Relaxed structures: P4/nmm LaOF(100) on F-43m VFeSb(110)

3 cells of LaOF(100) on 3 of VFeSb(110), with [011] along [1-1-2]; the film is strained by +0.0% and −1.0% in the plane and +0.6% along its normal. The learned potential PET-MAD placed the film on the substrate, for up to three pairs of terminations. DFT then relaxed up to 6 Å on each side of the interface, with the rest of the substrate held and the rest of the film rigid, and the same atoms of each slab alone.

The interface (27 F, 33 Fe, 27 La, 27 O, 33 Sb and 33 V atoms), relaxed in r2SCAN+rVV10:
180
Lattice="4.0576 5.7383 0 -8.1151 5.7383 0 0 0 53.76" pbc="T T F"
Sb -0.001 2.68 7.117
Sb -4.058 8.418 7.117
Sb -0.001 8.418 7.117
Fe -2.029 4.205 7.543
Fe 2.029 4.205 7.543
V -4.059 5.588 7.541
V -0.002 5.588 7.541
Fe -2.029 9.943 7.543
V -4.059 11.326 7.541
V -2.029 2.849 9.242
V -6.086 8.587 9.242
V -2.029 8.587 9.242
Fe -0.002 1.352 9.322
Fe -4.059 7.09 9.322
Fe -0.002 7.09 9.322
Sb -6.088 5.712 9.453
Sb -2.03 5.712 9.453
Sb 2.027 5.712 9.453
Sb -0.002 2.826 11.342
Sb -4.059 8.564 11.342
Sb -0.002 8.564 11.342
V -4.057 5.696 11.438
V 0.001 5.696 11.438
V -4.057 11.435 11.438
Fe -2.031 4.268 11.455
Fe 2.027 4.268 11.455
Fe -2.031 10.006 11.455
Fe 0 1.435 13.418
V -2.029 2.869 13.418
V 2.029 2.869 13.418
Sb -6.086 5.738 13.418
Sb -2.029 5.738 13.418
Sb 2.029 5.738 13.418
Fe -4.058 7.173 13.418
Fe 0 7.173 13.418
V -2.029 8.607 13.418
V 0 0 15.447
Sb -4.058 2.869 15.447
Sb 0 2.869 15.447
Fe -6.086 4.304 15.447
Fe -2.029 4.304 15.447
Fe 2.029 4.304 15.447
V -4.058 5.738 15.447
V 0 5.738 15.447
Sb -4.058 8.607 15.447
Fe 0 1.435 17.475
V -2.029 2.869 17.475
V 2.029 2.869 17.475
Sb -6.086 5.738 17.475
Sb -2.029 5.738 17.475
Sb 2.029 5.738 17.475
Fe -4.058 7.173 17.475
Fe 0 7.173 17.475
V -2.029 8.607 17.475
V 0 0 19.504
Sb -4.058 2.869 19.504
Sb 0 2.869 19.504
Fe -6.086 4.304 19.504
Fe -2.029 4.304 19.504
Fe 2.029 4.304 19.504
V -4.058 5.738 19.504
V 0 5.738 19.504
Sb -4.058 8.607 19.504
Fe 0 1.435 21.533
V -2.029 2.869 21.533
V 2.029 2.869 21.533
Sb -6.086 5.738 21.533
Sb -2.029 5.738 21.533
Sb 2.029 5.738 21.533
Fe -4.058 7.173 21.533
Fe 0 7.173 21.533
V -2.029 8.607 21.533
Fe 2.017 4.29 23.539
V -4.023 5.737 23.55
V -0.035 5.742 23.539
Fe -2.01 10.026 23.543
V -4.067 11.448 23.536
Sb -4.05 2.864 23.586
Sb -0.009 2.861 23.57
Fe -2.03 4.332 23.574
Sb -4.051 8.598 23.57
Fe -0.011 1.274 25.484
Sb -5.982 5.761 25.51
Sb 1.888 5.763 25.528
V -2.03 2.894 25.64
Sb -1.998 5.781 25.617
V -6.049 8.646 25.633
Fe -4.015 7.228 25.666
Fe -0.033 7.244 25.659
V -2.066 8.632 25.67
V -4.077 11.177 27.154
Fe 1.967 4.176 27.442
Fe -1.954 4.265 27.538
Sb 0.002 2.515 27.574
Fe -6.133 4.432 27.633
V -4.077 5.684 27.634
Sb -4.023 2.851 27.744
V -0.015 5.44 27.775
Sb -4.042 8.498 27.898
O -5.223 5.444 29.036
O -0.015 5.72 29.608
La -1.832 7.211 30.198
La -7.214 5.7 30.305
La -0.477 3.488 30.505
F -1.264 1.159 30.581
O 1.374 2.149 30.619
F -2.413 5.001 30.845
F -2.967 9.123 31.195
O -0.578 7.781 32.114
O -5.91 5.876 32.346
La -5.397 8.295 32.336
O 0.739 4.143 32.387
La -4.16 4.413 32.387
F 3.447 5.026 32.444
La 1.308 6.361 32.375
F -1.95 3.014 32.539
F -3.311 6.827 32.454
F -1.237 1.14 34.409
O 1.494 2.124 34.36
La -0.373 3.616 34.418
O -5.268 3.977 34.378
F -2.621 4.965 34.385
La -7.134 5.524 34.363
O 0.097 5.981 34.403
La -1.76 7.417 34.37
F -3.914 8.821 34.46
F -1.906 3.063 36.434
O 0.794 4.018 36.433
La -4.121 4.441 36.433
F 3.504 4.976 36.434
O -5.969 5.931 36.433
La 1.29 6.354 36.433
F -3.259 6.888 36.434
O -0.559 7.843 36.433
La -5.473 8.266 36.433
F -1.228 1.147 38.475
O 1.483 2.106 38.474
La -0.366 3.595 38.474
O -5.28 4.019 38.474
F -2.581 4.973 38.475
La -7.128 5.508 38.474
O 0.13 5.932 38.474
La -1.718 7.42 38.474
F -3.933 8.798 38.475
F -1.906 3.063 40.516
O 0.794 4.018 40.515
La -4.121 4.441 40.515
F 3.504 4.976 40.516
O -5.969 5.931 40.515
La 1.29 6.354 40.515
F -3.259 6.888 40.516
O -0.559 7.843 40.515
La -5.473 8.266 40.515
La -0.371 3.608 42.527
La -7.134 5.521 42.527
La -1.724 7.433 42.527
F -1.237 1.151 42.561
O 1.481 2.114 42.563
O -5.281 4.027 42.563
F -2.59 4.977 42.561
O 0.129 5.939 42.563
F -3.942 8.802 42.561
F -1.922 3.062 44.598
O 0.744 4.005 44.623
F 3.488 4.974 44.598
O -6.019 5.918 44.623
F -3.274 6.887 44.598
O -0.608 7.831 44.623
La -4.144 4.429 44.683
La 1.267 6.342 44.683
La -5.496 8.255 44.683
La -0.412 3.594 46.541
La -7.175 5.506 46.541
La -1.765 7.419 46.541
F -1.231 1.152 46.55
O 1.361 2.073 46.627
O -5.401 3.985 46.627
F -2.584 4.978 46.55
O 0.009 5.898 46.627
F -3.936 8.803 46.55

The strained slab of P4/nmm LaOF(100) alone (27 F, 27 La and 27 O atoms), relaxed in r2SCAN+rVV10:
81
Lattice="4.0576 5.7383 0 -8.1151 5.7383 0 0 0 30.24" pbc="T T F"
F -1.233 1.077 7.046
O 1.333 1.985 6.996
O -5.43 3.898 6.996
F -2.585 4.903 7.046
O -0.02 5.811 6.996
F -3.938 8.728 7.046
La -0.417 3.518 7.105
La -7.179 5.431 7.105
La -1.769 7.343 7.105
La -4.143 4.353 8.918
La 1.267 6.265 8.918
La -5.495 8.178 8.918
F -1.924 2.985 9.014
O 0.755 3.933 8.991
O -6.007 5.845 8.991
F -3.276 6.81 9.014
O -0.597 7.758 8.991
F -4.629 10.636 9.014
F -1.243 1.074 11.037
O -5.296 3.945 11.036
F -2.595 4.899 11.037
O 0.114 5.858 11.036
O -6.649 7.771 11.036
F -3.948 8.725 11.037
La -0.39 3.528 11.067
La -7.152 5.441 11.067
La -1.742 7.354 11.067
F -1.911 2.987 13.08
O 0.789 3.942 13.079
La -4.125 4.365 13.079
O -5.974 5.854 13.079
La 1.285 6.277 13.079
F -3.263 6.812 13.08
O -0.563 7.767 13.079
La -5.478 8.19 13.079
F -4.616 10.638 13.08
F -1.233 1.071 15.121
La -0.37 3.519 15.12
O -5.285 3.943 15.119
F -2.585 4.897 15.121
La -7.133 5.431 15.12
O 0.125 5.855 15.119
La -1.723 7.344 15.12
O -6.637 7.768 15.119
F -3.938 8.722 15.121
F -1.911 2.987 17.162
O 0.789 3.942 17.161
La -4.125 4.365 17.161
O -5.974 5.854 17.161
La 1.285 6.277 17.161
F -3.263 6.812 17.162
O -0.563 7.767 17.161
La -5.478 8.19 17.161
F -4.616 10.638 17.162
F -1.242 1.075 19.207
La -0.376 3.532 19.173
O -5.286 3.95 19.209
F -2.595 4.901 19.207
La -7.139 5.444 19.173
O 0.124 5.863 19.209
La -1.729 7.357 19.173
O -6.639 7.776 19.209
F -3.947 8.726 19.207
F -1.926 2.985 21.244
F -3.279 6.811 21.244
F -4.632 10.636 21.244
O 0.739 3.929 21.268
La -4.149 4.353 21.329
O -6.023 5.842 21.268
La 1.262 6.266 21.329
O -0.613 7.755 21.268
La -5.501 8.179 21.329
F -1.236 1.076 23.196
La -0.417 3.517 23.187
F -2.589 4.902 23.196
La -7.18 5.43 23.187
La -1.77 7.343 23.187
F -3.941 8.727 23.196
O 1.357 1.996 23.273
O -5.406 3.909 23.273
O 0.004 5.822 23.273
